Relaxed point defects in Rb2ZnSnO4 (Pca21)

Each is one defect in a periodic cell, named by the atoms that it adds and removes. Nearby atoms may have rearranged, and its site needn't be the most stable one. Unless it was free, the lattice is the bulk crystal's, which may come from another functional.

Zn in place of one O atom (O63Rb32Sn16Zn17, charge +2), loosely relaxed in r2SCAN:
128
Lattice="0 -11.634 0 -11.6716 0 0 0 0 -16.8857" pbc="T T T"
O -8.061 -3.958 -16.701
O -8.119 -9.721 -16.646
O -2.489 -2.075 -16.487
O -2.63 -7.866 -16.313
Rb -5.563 -8.915 -15.862
Rb -11.519 -8.735 -15.906
Rb -11.504 -2.993 -15.93
Sn -8.601 -11.43 -15.822
Sn -2.917 -6.002 -15.793
Sn -8.511 -5.628 -15.754
Rb -5.553 -2.896 -15.842
Sn -2.797 -0.252 -15.841
O -1.054 -11.178 -15.274
O -6.91 -0.555 -15.145
O -1.333 -5.275 -14.926
O -4.404 -5.815 -14.44
O -9.895 -5.184 -14.425
O -9.746 -11.126 -14.261
Zn -6.435 -5.941 -14.232
O -3.877 -0.339 -14.201
Rb -8.743 -8.531 -13.853
Rb -8.753 -2.554 -13.899
Rb -2.615 -9.185 -13.774
Zn -11.57 -0.014 -13.762
Zn -11.568 -5.801 -13.69
Rb -2.643 -3.008 -13.743
Zn -5.73 -0.012 -13.709
O -0.115 -1.917 -13.353
O -6.189 -9.786 -13.216
O -0.209 -7.68 -13.226
O -6.338 -4.051 -13.172
Zn -4.759 -5.223 -12.604
O -5.995 -6.773 -12.387
O -0.282 -10.63 -12.122
O -0.003 -4.828 -11.972
O -5.903 -1.022 -11.996
Sn -5.68 -8.652 -11.709
Sn -11.535 -2.896 -11.674
Rb -8.57 -11.316 -11.568
Sn -11.5 -8.785 -11.64
Rb -8.721 -5.501 -11.578
Sn -5.941 -2.906 -11.564
Rb -2.839 -0.217 -11.476
Rb -2.31 -6.278 -11.399
O -4.162 -3.886 -11.308
O -3.795 -8.878 -11.223
O -9.616 -8.484 -11.187
O -9.751 -2.38 -11.05
O -1.28 -2.406 -10.399
O -6.764 -8.917 -10.117
O -0.95 -8.3 -10.102
O -7.016 -3.471 -10.062
Zn -2.853 -3.263 -9.631
Zn -2.746 -8.969 -9.538
Zn -8.595 -8.419 -9.527
Rb -11.503 -0.061 -9.534
Rb -5.738 -11.455 -9.448
Rb -5.756 -5.955 -9.432
Rb -11.401 -5.854 -9.36
Zn -8.712 -2.638 -9.425
O -8.361 -6.592 -8.865
O -2.366 -10.735 -8.815
O -2.326 -4.925 -8.805
O -8.182 -0.867 -8.775
O -3.695 -1.927 -8.513
O -3.484 -7.836 -8.156
O -9.176 -9.546 -8.069
O -9.386 -3.757 -8.005
Sn -3.111 -0.332 -7.481
Sn -8.889 -11.348 -7.354
Rb -0.196 -8.829 -7.393
Sn -3.069 -6.083 -7.39
Rb -6.126 -2.855 -7.362
Rb -0.305 -2.923 -7.397
Rb -6.092 -8.684 -7.283
Sn -8.924 -5.537 -7.31
O -4.743 -11.127 -6.784
O -4.774 -5.286 -6.837
O -10.628 -0.457 -6.832
O -10.57 -6.408 -6.692
O -1.905 -0.715 -5.983
O -7.758 -11.178 -5.767
O -1.925 -6.285 -5.823
O -7.72 -5.361 -5.788
Rb -3.051 -9.118 -5.366
Zn -5.905 -11.581 -5.265
Rb -8.993 -8.402 -5.281
Zn -5.873 -5.762 -5.278
Rb -3.108 -3.332 -5.311
Rb -8.967 -2.507 -5.334
Zn -0.136 -0.091 -5.313
Zn -0.093 -5.895 -5.238
O -11.543 -9.845 -4.801
O -5.429 -7.6 -4.77
O -11.374 -4.02 -4.842
O -5.474 -1.793 -4.813
O -5.531 -4.705 -3.673
O -11.408 -1.094 -3.685
O -5.565 -10.531 -3.644
O -11.479 -6.895 -3.569
Sn -0.136 -8.788 -3.167
Sn -5.914 -8.657 -3.188
Sn -0.088 -2.973 -3.231
Sn -5.931 -2.841 -3.22
Rb -3.072 -0.321 -3.181
Rb -8.915 -11.342 -3.108
Rb -3.04 -6.168 -3.146
Rb -8.929 -5.512 -3.134
O -7.78 -8.261 -2.706
O -1.958 -3.256 -2.713
O -7.793 -2.464 -2.72
O -1.988 -9.1 -2.596
O -10.599 -9.302 -1.705
O -10.607 -3.48 -1.724
O -4.799 -2.381 -1.684
O -4.822 -8.178 -1.626
Rb -6.011 -5.721 -1.178
Rb -6.057 -11.627 -1.113
Zn -8.874 -8.522 -1.114
Zn -3.073 -3.135 -1.136
Zn -8.868 -2.751 -1.112
Rb -0.161 -0.116 -1.084
Zn -3.111 -8.94 -1.038
Rb -0.151 -5.868 -0.961
O -3.418 -4.956 -0.462
O -3.546 -10.723 -0.328
O -9.313 -6.861 -0.168
O -9.35 -1.054 -0.228

Zn in place of one O atom (O63Rb32Sn16Zn17, charge +4), relaxed in r2SCAN:
128
Lattice="0 -11.634 0 -11.6716 0 0 0 0 -16.8857" pbc="T T T"
O -8.246 -9.462 -16.575
O -2.316 -7.752 -16.49
Sn -10.022 -5.153 -16.463
O -2.509 -1.903 -16.548
O -8.313 -3.983 -16.323
Rb -5.571 -8.884 -15.857
Rb -11.383 -8.746 -15.878
Rb -5.425 -2.66 -15.882
Sn -8.64 -11.23 -15.833
Sn -2.411 -5.928 -15.835
Rb -11.625 -2.348 -15.789
Sn -2.833 -0.131 -15.773
O -0.393 -5.351 -15.59
O -6.917 -0.379 -15.293
O -1.064 -11.123 -15.212
O -9.523 -5.47 -14.469
Zn -7.825 -4.614 -14.543
O -9.751 -11.008 -14.23
O -3.943 -0.417 -14.183
O -3.368 -5.91 -14.099
Rb -8.59 -8.29 -13.802
Zn -5.792 -11.619 -13.726
Zn -11.587 -11.462 -13.655
Rb -2.627 -8.999 -13.743
Rb -2.659 -3.039 -13.68
Zn -11.366 -5.782 -13.646
Rb -8.806 -1.975 -13.556
O -6.336 -4.169 -13.487
Zn -5.072 -5.716 -13.353
O -6.127 -9.772 -13.226
O -0.157 -7.594 -13.238
O -0.2 -1.73 -13.214
O -6.036 -6.863 -12.255
O -6.26 -1.192 -12.231
O -11.65 -4.685 -12.12
O -0.266 -10.504 -12.022
Sn -5.905 -3.028 -11.718
Sn -11.503 -8.651 -11.58
Sn -5.675 -8.729 -11.631
Sn -11.555 -2.786 -11.594
Rb -2.745 -0.176 -11.46
Rb -2.498 -6.136 -11.393
Rb -8.62 -11.13 -11.347
Rb -8.664 -5.628 -11.324
O -4.096 -3.659 -11.328
O -3.798 -8.973 -11.129
O -9.632 -8.307 -11.117
O -9.798 -2.201 -10.988
O -7.059 -3.586 -10.273
O -1.253 -2.437 -10.254
O -6.828 -9.147 -10.121
O -1.001 -8.167 -10.09
Zn -2.947 -3.208 -9.647
Zn -2.728 -8.932 -9.469
Zn -8.599 -8.512 -9.455
Rb -5.577 -5.894 -9.46
Zn -8.649 -2.65 -9.491
Rb -5.649 -0.002 -9.521
Rb -11.525 -5.733 -9.412
Rb -11.507 -0.056 -9.417
O -2.435 -4.882 -8.799
O -2.305 -10.68 -8.685
O -8.074 -6.815 -8.681
O -8.013 -1.018 -8.653
O -3.693 -1.894 -8.459
O -9.419 -3.919 -8.265
O -9.373 -9.816 -8.247
O -3.389 -7.804 -8.025
Rb -0.206 -8.82 -7.367
Rb -6.015 -8.744 -7.353
Sn -8.875 -5.583 -7.389
Rb -6.086 -2.901 -7.4
Sn -3.051 -0.349 -7.419
Sn -8.863 -11.48 -7.333
Sn -3.04 -6.014 -7.312
Rb -0.293 -3.108 -7.308
O -10.58 -6.374 -6.831
O -4.678 -11.165 -6.697
O -4.726 -5.238 -6.683
O -10.498 -0.76 -6.719
O -1.866 -0.868 -5.929
O -7.729 -11.085 -5.788
O -7.74 -5.248 -5.841
O -1.868 -6.019 -5.743
Rb -3.084 -9.102 -5.404
Rb -8.931 -8.435 -5.413
Zn -5.92 -11.595 -5.257
Zn -11.655 -5.957 -5.275
Zn -5.962 -5.763 -5.272
Rb -8.86 -2.639 -5.298
Zn -0.074 -0.389 -5.268
Rb -3.119 -3.284 -5.152
O -11.492 -10.161 -4.84
O -5.493 -7.6 -4.786
O -5.653 -1.85 -4.767
O -11.044 -4.267 -4.444
O -11.167 -7.234 -3.896
O -5.528 -10.526 -3.642
O -5.8 -4.812 -3.52
O -11.358 -1.336 -3.485
Sn -0.074 -8.994 -3.308
Rb -3.365 -6.155 -3.289
Rb -8.91 -11.388 -3.182
Sn -5.924 -8.659 -3.193
Rb -8.797 -5.641 -3.218
Sn -5.991 -2.901 -3.157
Rb -3.1 -0.283 -3.218
Sn -11.601 -3.192 -2.929
O -1.947 -9.002 -2.678
O -7.798 -8.321 -2.722
O -1.777 -3.622 -2.476
O -7.802 -2.479 -2.486
O -10.62 -9.436 -1.761
O -4.71 -2.398 -1.753
Rb -0.625 -6.266 -1.658
O -4.816 -8.124 -1.643
Rb -6.022 -11.588 -1.152
Zn -8.986 -8.518 -1.228
O -10.509 -3.783 -1.175
Rb -0.332 -11.623 -1.13
Zn -3.074 -8.868 -1.095
Zn -3.023 -3.126 -1.086
Rb -6.103 -5.756 -0.893
Zn -8.788 -2.59 -0.876
O -9.678 -6.765 -0.549
O -3.555 -10.572 -0.254
O -9.432 -0.916 -0.182
O -3.464 -4.786 -0.104

Zn in place of one O atom (O63Rb32Sn16Zn17, charge +3, atomic moments summing to 0.8 μB), loosely relaxed in r2SCAN:
128
Lattice="0 -11.634 0 -11.6716 0 0 0 0 -16.8857" pbc="T T T"
O -8.152 -9.519 -16.621
O -2.452 -7.841 -16.455
O -2.545 -1.988 -16.49
Sn -9.789 -5.144 -16.43
O -8.112 -3.935 -16.304
Rb -11.424 -8.691 -15.869
Rb -5.418 -2.699 -15.909
Rb -11.638 -2.481 -15.861
Sn -8.613 -11.241 -15.83
Rb -5.496 -8.896 -15.835
Sn -2.617 -6.017 -15.782
Sn -2.812 -0.178 -15.785
O -0.781 -5.356 -15.335
O -6.915 -0.42 -15.257
O -1.048 -11.137 -15.239
Zn -7.766 -4.593 -14.484
O -9.453 -5.467 -14.367
O -9.75 -10.986 -14.245
O -3.921 -0.369 -14.179
O -3.654 -6.104 -14.1
Rb -8.602 -8.253 -13.83
Zn -5.781 -11.623 -13.719
Zn -11.579 -11.493 -13.683
Rb -2.628 -9.055 -13.708
Zn -11.447 -5.767 -13.675
Rb -2.636 -3.18 -13.727
Rb -8.804 -1.969 -13.59
O -6.306 -4.115 -13.401
Zn -5.253 -5.778 -13.257
O -6.165 -9.779 -13.216
O -0.151 -7.614 -13.228
O -0.199 -1.762 -13.239
O -6.222 -1.151 -12.18
O -6.224 -6.892 -12.143
O -0.007 -4.719 -12.086
O -0.252 -10.535 -12.034
Sn -5.863 -2.989 -11.673
Sn -5.74 -8.754 -11.604
Sn -11.5 -8.674 -11.588
Sn -11.544 -2.813 -11.612
Rb -2.737 -0.245 -11.485
Rb -8.621 -11.136 -11.368
Rb -2.509 -6.163 -11.441
Rb -8.715 -5.576 -11.311
O -4.048 -3.614 -11.301
O -3.849 -8.95 -11.131
O -9.633 -8.327 -11.113
O -9.762 -2.264 -11.03
O -7.008 -3.553 -10.22
O -1.19 -2.441 -10.219
O -6.848 -9.214 -10.072
O -1.018 -8.198 -10.106
Zn -2.887 -3.229 -9.631
Zn -2.752 -8.946 -9.488
Zn -8.604 -8.505 -9.455
Zn -8.639 -2.643 -9.492
Rb -5.63 -0.026 -9.511
Rb -5.585 -5.899 -9.45
Rb -11.538 -5.749 -9.407
Rb -11.503 -0.045 -9.427
O -2.343 -10.72 -8.759
O -2.438 -4.936 -8.806
O -8.096 -6.797 -8.684
O -8.053 -0.975 -8.686
O -3.64 -1.95 -8.402
O -9.394 -9.761 -8.209
O -9.395 -3.887 -8.231
O -3.411 -7.849 -8.02
Rb -0.248 -8.793 -7.378
Sn -8.886 -5.574 -7.376
Rb -6.077 -2.908 -7.409
Sn -3.052 -0.344 -7.429
Sn -8.871 -11.442 -7.341
Rb -6.039 -8.754 -7.341
Sn -3.055 -6.057 -7.313
Rb -0.268 -3.043 -7.323
O -4.709 -11.179 -6.753
O -10.596 -6.359 -6.825
O -4.734 -5.252 -6.701
O -10.52 -0.69 -6.729
O -1.87 -0.77 -5.916
O -7.725 -11.102 -5.792
O -7.738 -5.265 -5.833
O -1.892 -6.13 -5.741
Rb -3.085 -9.136 -5.383
Rb -8.97 -8.414 -5.417
Zn -5.904 -11.62 -5.276
Zn -0.012 -5.903 -5.277
Zn -5.947 -5.769 -5.264
Rb -8.833 -2.59 -5.316
Zn -0.075 -0.265 -5.271
Rb -3.064 -3.297 -5.199
O -11.461 -10.023 -4.83
O -5.474 -7.61 -4.8
O -5.607 -1.876 -4.815
O -11.148 -4.125 -4.631
O -11.212 -7.082 -3.801
O -5.503 -10.556 -3.672
O -5.783 -4.811 -3.526
O -11.399 -1.215 -3.543
Sn -0.078 -8.881 -3.276
Rb -8.922 -11.342 -3.184
Sn -5.927 -8.694 -3.228
Rb -3.331 -6.172 -3.218
Rb -8.829 -5.583 -3.238
Sn -5.937 -2.892 -3.176
Rb -3.064 -0.307 -3.186
Sn -11.594 -3.096 -3.034
O -7.813 -8.374 -2.799
O -1.953 -8.982 -2.681
O -1.75 -3.58 -2.501
O -7.725 -2.387 -2.519
O -4.651 -2.376 -1.787
O -10.632 -9.316 -1.717
O -4.838 -8.192 -1.66
Rb -0.567 -6.117 -1.475
O -10.415 -3.635 -1.446
Rb -6.027 -11.598 -1.158
Zn -8.916 -8.529 -1.23
Rb -0.275 -11.588 -1.114
Zn -3.09 -8.916 -1.107
Zn -3.007 -3.184 -1.082
Rb -6.192 -5.835 -0.919
Zn -8.775 -2.558 -0.948
O -9.215 -6.738 -0.471
O -3.515 -10.67 -0.321
O -3.535 -4.871 -0.178
O -9.42 -0.915 -0.175

Zn in place of one Rb atom (O64Rb31Sn16Zn17, charge +1), loosely relaxed in r2SCAN:
128
Lattice="0 -11.634 0 -11.6716 0 0 0 0 -16.8857" pbc="T T T"
O -2.271 -1.922 -16.659
O -8.227 -9.636 -16.6
O -2.385 -7.82 -16.598
O -8.271 -3.822 -16.531
Sn -8.67 -11.414 -15.869
Sn -2.75 -6.048 -15.862
Rb -11.468 -2.977 -15.884
Rb -5.603 -8.765 -15.846
Rb -11.491 -8.567 -15.824
Sn -8.702 -5.584 -15.81
Rb -5.613 -2.939 -15.789
Sn -2.811 -0.244 -15.799
O -7.022 -6.425 -15.268
O -1.154 -11.031 -15.169
O -1.092 -5.278 -15.169
O -6.973 -0.541 -15.241
O -9.798 -11.182 -14.294
O -3.968 -6.311 -14.331
O -3.985 -0.628 -14.281
O -9.803 -5.448 -14.218
Rb -2.799 -9.042 -13.809
Rb -8.581 -8.445 -13.767
Zn -5.79 -5.918 -13.756
Rb -2.763 -3.29 -13.755
Rb -8.627 -2.55 -13.777
Zn -11.631 -11.603 -13.729
Zn -11.651 -5.789 -13.657
Zn -5.796 -0.101 -13.721
O -6.1 -9.86 -13.269
O -0.3 -1.855 -13.304
O -0.399 -7.641 -13.195
O -6.214 -4.071 -13.243
O -0.211 -10.601 -12.059
O -6.097 -6.934 -12.1
O -6.113 -1.146 -12.085
O -0.243 -4.747 -12.026
Sn -5.733 -8.811 -11.65
Rb -8.628 -11.357 -11.563
Sn -11.59 -8.711 -11.622
Rb -2.753 -6.169 -11.564
Rb -8.585 -5.537 -11.563
Sn -5.783 -3.029 -11.631
Sn -11.593 -2.847 -11.648
Rb -2.778 -0.295 -11.584
O -9.724 -8.302 -11.151
O -3.869 -9.139 -11.12
O -3.935 -3.425 -11.072
O -9.737 -2.45 -11.136
O -6.903 -9.331 -10.164
O -1.116 -2.322 -10.183
O -1.03 -8.247 -10.073
O -6.931 -3.496 -10.106
Zn -8.606 -8.522 -9.572
Rb -11.508 -11.58 -9.474
Zn -2.768 -8.982 -9.514
Rb -11.397 -5.855 -9.499
Rb -5.588 -5.874 -9.459
Zn -2.768 -3.173 -9.522
Zn -8.659 -2.731 -9.535
Rb -5.658 -0.112 -9.494
O -2.353 -10.731 -8.73
O -8.138 -6.802 -8.738
O -2.171 -4.882 -8.699
O -8.189 -1.017 -8.685
O -9.309 -9.663 -8.154
O -9.484 -3.934 -8.229
O -3.441 -7.808 -8.107
O -3.371 -2.041 -8.039
Rb -6.037 -8.74 -7.468
Sn -8.918 -11.409 -7.365
Sn -8.829 -5.576 -7.38
Rb -6.015 -2.871 -7.397
Rb -0.271 -2.87 -7.423
Rb -0.209 -8.768 -7.335
Sn -2.896 -6.089 -7.339
Sn -3.046 -0.248 -7.312
O -4.78 -11.139 -6.756
O -4.546 -5.233 -6.727
O -10.643 -0.456 -6.702
O -10.344 -6.45 -6.459
O -7.501 -5.069 -6.038
O -7.793 -11.23 -5.771
O -1.758 -6.457 -5.762
O -1.933 -0.355 -5.693
Rb -8.818 -8.542 -5.371
Rb -8.947 -2.506 -5.413
Zn -5.94 -11.582 -5.251
Rb -3.144 -9.066 -5.311
Zn -5.77 -5.741 -5.331
Rb -3.077 -3.22 -5.333
Zn -0.083 -11.627 -5.162
Zn -0.011 -5.853 -5.19
O -5.688 -7.636 -4.877
O -11.361 -3.993 -4.822
O -5.522 -1.801 -4.764
O -11.341 -9.724 -4.681
O -5.689 -10.521 -3.609
O -5.582 -4.769 -3.624
O -11.336 -1.134 -3.557
Rb -8.51 -5.489 -3.536
Sn -5.968 -8.622 -3.201
O -11.469 -6.694 -3.204
Sn -0.115 -3.005 -3.188
Sn -5.932 -2.884 -3.186
Rb -8.904 -11.34 -3.076
Sn -0.119 -8.7 -3.069
Rb -3.143 -0.301 -3.07
Rb -2.94 -6.083 -2.951
O -1.983 -9.124 -2.683
O -7.808 -8.157 -2.658
O -1.983 -3.258 -2.697
O -7.847 -2.642 -2.736
O -10.62 -3.833 -1.757
O -4.782 -8.134 -1.726
Zn -10.783 -5.762 -1.652
O -4.823 -2.381 -1.653
O -10.613 -9.262 -1.62
Zn -3.104 -8.961 -1.09
Zn -8.904 -8.488 -1.107
Zn -3.072 -3.115 -1.071
Zn -8.886 -2.746 -1.112
Rb -6.04 -11.596 -1.035
Rb -6.022 -5.747 -1.003
Rb -0.243 -0.006 -1.012
O -9.553 -6.615 -0.445
O -9.367 -0.982 -0.394
O -3.566 -10.685 -0.28
O -3.547 -4.829 -0.282

Zn in place of one Sn atom (O64Rb32Sn15Zn17, charge -2), relaxed in r2SCAN:
128
Lattice="0 -11.634 0 -11.6716 0 0 0 0 -16.8857" pbc="T T T"
O -8.096 -3.91 -16.674
O -8.151 -9.652 -16.604
O -2.296 -7.828 -16.568
O -2.347 -1.995 -16.609
Rb -5.653 -8.861 -15.852
Zn -8.624 -11.383 -15.803
Rb -11.31 -8.813 -15.81
Sn -2.767 -6.083 -15.807
Sn -8.608 -5.588 -15.807
Rb -5.617 -2.887 -15.823
Rb -11.41 -2.837 -15.829
Sn -2.797 -0.254 -15.812
O -1.11 -11.095 -15.208
O -6.938 -6.401 -15.152
O -1.098 -5.24 -15.203
O -6.892 -0.537 -15.186
O -9.786 -5.244 -14.28
O -9.743 -11.162 -14.203
O -3.908 -6.282 -14.231
O -3.875 -0.519 -14.202
Rb -8.598 -2.35 -13.982
Rb -8.505 -8.616 -13.929
Rb -2.75 -9.11 -13.808
Rb -2.774 -3.264 -13.803
Zn -5.776 -0.088 -13.757
Zn -11.519 -11.57 -13.739
Zn -5.753 -5.867 -13.706
Zn -11.591 -5.753 -13.728
O -6.03 -9.821 -13.204
O -0.348 -7.598 -13.243
O -6.184 -4.001 -13.244
O -0.411 -1.783 -13.228
O -0.336 -10.536 -12.072
O -0.219 -4.735 -12.067
O -5.968 -6.851 -12.018
O -5.96 -1.05 -12.005
Rb -8.539 -11.322 -11.651
Sn -11.574 -8.673 -11.66
Rb -8.566 -5.496 -11.692
Sn -11.58 -2.839 -11.661
Sn -5.689 -8.75 -11.614
Rb -2.746 -6.153 -11.568
Sn -5.748 -2.959 -11.64
Rb -2.778 -0.325 -11.579
O -9.701 -8.301 -11.175
O -3.83 -9.144 -11.101
O -3.901 -3.421 -11.12
O -9.721 -2.437 -11.149
O -6.866 -9.215 -10.108
O -1.011 -8.177 -10.104
O -6.907 -3.431 -10.121
O -1.051 -2.394 -10.118
Zn -8.612 -8.472 -9.568
Zn -8.629 -2.663 -9.55
Rb -11.458 -11.593 -9.541
Zn -2.728 -8.968 -9.519
Rb -11.442 -5.756 -9.514
Rb -5.653 -5.826 -9.481
Zn -2.78 -3.161 -9.549
Rb -5.658 -0.007 -9.473
O -2.287 -10.703 -8.685
O -8.182 -6.727 -8.747
O -2.307 -4.896 -8.729
O -8.176 -0.926 -8.718
O -9.311 -9.61 -8.133
O -3.481 -7.834 -8.115
O -9.328 -3.795 -8.113
O -3.496 -2.001 -8.143
Rb -6.101 -8.688 -7.373
Rb -0.239 -8.74 -7.386
Sn -3.059 -6.075 -7.357
Sn -8.897 -5.551 -7.352
Rb -6.102 -2.871 -7.379
Rb -0.267 -2.92 -7.391
Sn -8.911 -11.364 -7.349
Sn -3.066 -0.262 -7.339
O -4.773 -11.11 -6.757
O -10.6 -6.328 -6.756
O -4.764 -5.288 -6.777
O -10.626 -0.499 -6.771
O -7.773 -11.13 -5.771
O -1.928 -6.313 -5.778
O -7.744 -5.326 -5.784
O -1.947 -0.526 -5.754
Rb -3.095 -9.105 -5.337
Rb -8.969 -8.364 -5.3
Zn -0.093 -5.844 -5.25
Rb -3.109 -3.277 -5.317
Rb -8.97 -2.533 -5.333
Zn -5.929 -11.576 -5.232
Zn -5.902 -5.781 -5.249
Zn -0.106 -0.053 -5.237
O -11.439 -9.802 -4.824
O -5.508 -7.648 -4.801
O -11.421 -3.966 -4.82
O -5.545 -1.814 -4.805
O -5.609 -10.555 -3.594
O -11.452 -6.884 -3.63
O -5.519 -4.74 -3.64
O -11.43 -1.075 -3.603
Sn -0.131 -8.768 -3.19
Sn -5.942 -8.667 -3.167
Sn -0.117 -2.959 -3.167
Sn -5.95 -2.872 -3.194
Rb -3.06 -6.151 -3.082
Rb -8.924 -11.33 -2.995
Rb -8.922 -5.493 -3.045
Rb -3.117 -0.302 -2.991
O -7.839 -2.611 -2.755
O -2.004 -9.11 -2.7
O -7.801 -8.226 -2.724
O -1.993 -3.326 -2.705
O -10.612 -9.228 -1.72
O -4.764 -8.159 -1.684
O -10.63 -3.507 -1.69
O -4.804 -2.384 -1.681
Zn -3.07 -8.975 -1.062
Zn -3.082 -3.162 -1.092
Zn -8.896 -2.632 -1.061
Zn -8.832 -8.533 -1.046
Rb -0.179 -5.915 -1.006
Rb -6.037 -5.778 -1.028
Rb -6.259 -0.005 -0.921
Rb -0.033 -0.041 -0.933
O -3.572 -10.709 -0.293
O -9.355 -6.748 -0.309
O -3.495 -4.926 -0.327
O -9.273 -0.949 -0.329

Sn in place of one O atom (O63Rb32Sn17Zn16, charge +2), loosely relaxed in r2SCAN:
128
Lattice="0 -11.634 0 -11.6716 0 0 0 0 -16.8857" pbc="T T T"
O -2.195 -1.867 -16.721
O -2.35 -7.802 -16.573
O -8.202 -9.494 -16.463
O -8.423 -3.583 -16.282
Rb -5.549 -8.671 -15.87
Sn -8.636 -11.29 -15.81
Sn -2.758 -6.06 -15.785
Sn -8.523 -5.476 -15.758
Rb -5.681 -2.961 -15.757
Rb -11.409 -2.837 -15.834
Sn -2.775 -0.213 -15.839
Rb -11.417 -8.655 -15.64
O -6.789 -6.214 -15.227
O -1.067 -5.26 -15.181
O -6.975 -0.502 -15.199
O -1.134 -11.023 -15.147
O -9.804 -11.121 -14.251
O -9.75 -5.703 -14.258
O -3.973 -0.578 -14.332
O -3.881 -6.276 -14.197
Rb -2.734 -3.249 -13.867
Rb -2.855 -9.077 -13.754
Zn -11.624 -11.596 -13.709
Rb -8.489 -8.331 -13.743
Zn -5.704 -5.85 -13.656
Zn -11.615 -5.818 -13.694
Rb -8.658 -2.401 -13.707
Zn -5.768 -0.029 -13.737
O -0.314 -1.835 -13.292
O -6.068 -9.797 -13.248
O -6.347 -4.045 -13.195
O -0.462 -7.64 -13.142
O -0.152 -4.742 -12.071
O -6.127 -1.036 -12.085
O -0.208 -10.668 -12
O -6.025 -6.933 -12.041
Rb -8.544 -5.456 -11.671
Sn -5.81 -2.927 -11.68
Sn -11.612 -2.843 -11.659
Rb -8.643 -11.26 -11.587
Sn -11.615 -8.769 -11.629
Sn -5.744 -8.818 -11.581
Rb -2.733 -6.177 -11.59
Rb -2.8 -0.343 -11.608
O -3.941 -3.381 -11.312
O -9.771 -8.314 -11.098
O -9.791 -2.406 -11.061
O -3.944 -9.328 -10.979
O -1.161 -2.37 -10.194
O -6.961 -9.259 -10.09
O -1.082 -8.27 -10.111
O -6.914 -3.335 -10.098
Rb -11.282 -6.032 -9.74
Zn -2.897 -3.184 -9.715
Zn -2.757 -9.053 -9.478
Zn -8.658 -8.463 -9.504
Rb -5.723 -5.826 -9.54
Zn -8.648 -2.624 -9.522
Rb -5.726 -0.089 -9.465
Rb -11.392 -0.077 -9.445
O -2.497 -4.974 -8.966
O -8.318 -6.648 -8.795
O -8.359 -0.834 -8.7
O -2.115 -10.703 -8.58
O -3.653 -1.962 -8.389
O -9.396 -9.528 -7.986
O -3.359 -7.905 -8.008
O -9.258 -3.625 -7.968
Rb -0.412 -3.603 -7.836
Rb -5.936 -8.808 -7.435
Rb -0.303 -8.497 -7.443
Sn -3.109 -6.05 -7.449
Sn -8.904 -5.456 -7.357
Rb -6.041 -2.932 -7.443
Sn -2.932 -0.415 -7.443
Sn -8.862 -11.263 -7.273
O -10.676 -6.108 -6.792
O -4.843 -5.37 -6.829
O -4.421 -11.182 -6.514
O -10.541 -0.297 -6.289
O -1.535 -1.21 -6.21
O -1.935 -5.948 -5.879
O -7.601 -11.075 -5.81
O -7.774 -5.337 -5.768
Zn -11.428 -1.915 -5.682
Rb -8.679 -8.195 -5.393
Rb -3.243 -3.372 -5.299
Rb -8.48 -2.561 -5.288
Zn -5.797 -11.615 -5.194
Sn -0.542 -11.066 -5.15
Rb -3.213 -8.814 -5.239
Zn -5.92 -5.789 -5.246
Zn -0.099 -5.738 -5.244
O -11.361 -3.622 -4.862
O -5.734 -7.689 -4.837
O -5.645 -1.877 -4.771
O -11.66 -0.963 -3.773
O -5.591 -10.599 -3.555
O -5.513 -4.746 -3.635
O -11.626 -6.534 -3.526
Sn -5.954 -8.707 -3.166
Sn -11.569 -8.561 -3.239
Rb -8.785 -11.266 -3.09
Rb -8.913 -5.432 -3.101
Sn -5.901 -2.896 -3.105
Rb -2.937 -6.093 -2.971
Sn -0.193 -2.883 -3.04
Rb -3.177 -0.294 -2.927
O -1.782 -9.142 -2.739
O -7.834 -8.461 -2.682
O -2.058 -3.255 -2.713
O -7.776 -2.598 -2.592
O -4.68 -8.166 -1.781
O -10.59 -3.323 -1.676
O -4.78 -2.343 -1.607
O -10.723 -8.762 -1.453
Zn -2.934 -8.935 -1.168
Rb -5.994 -5.82 -1.069
Rb -0.172 -11.329 -1.024
Zn -8.871 -8.36 -1.018
Zn -3.07 -3.121 -1.004
Zn -8.853 -2.562 -0.98
Rb -6.029 -11.565 -0.945
Rb -11.634 -5.945 -0.841
O -8.932 -6.466 -0.502
O -9.295 -0.73 -0.438
O -3.481 -10.649 -0.336
O -3.516 -4.837 -0.235
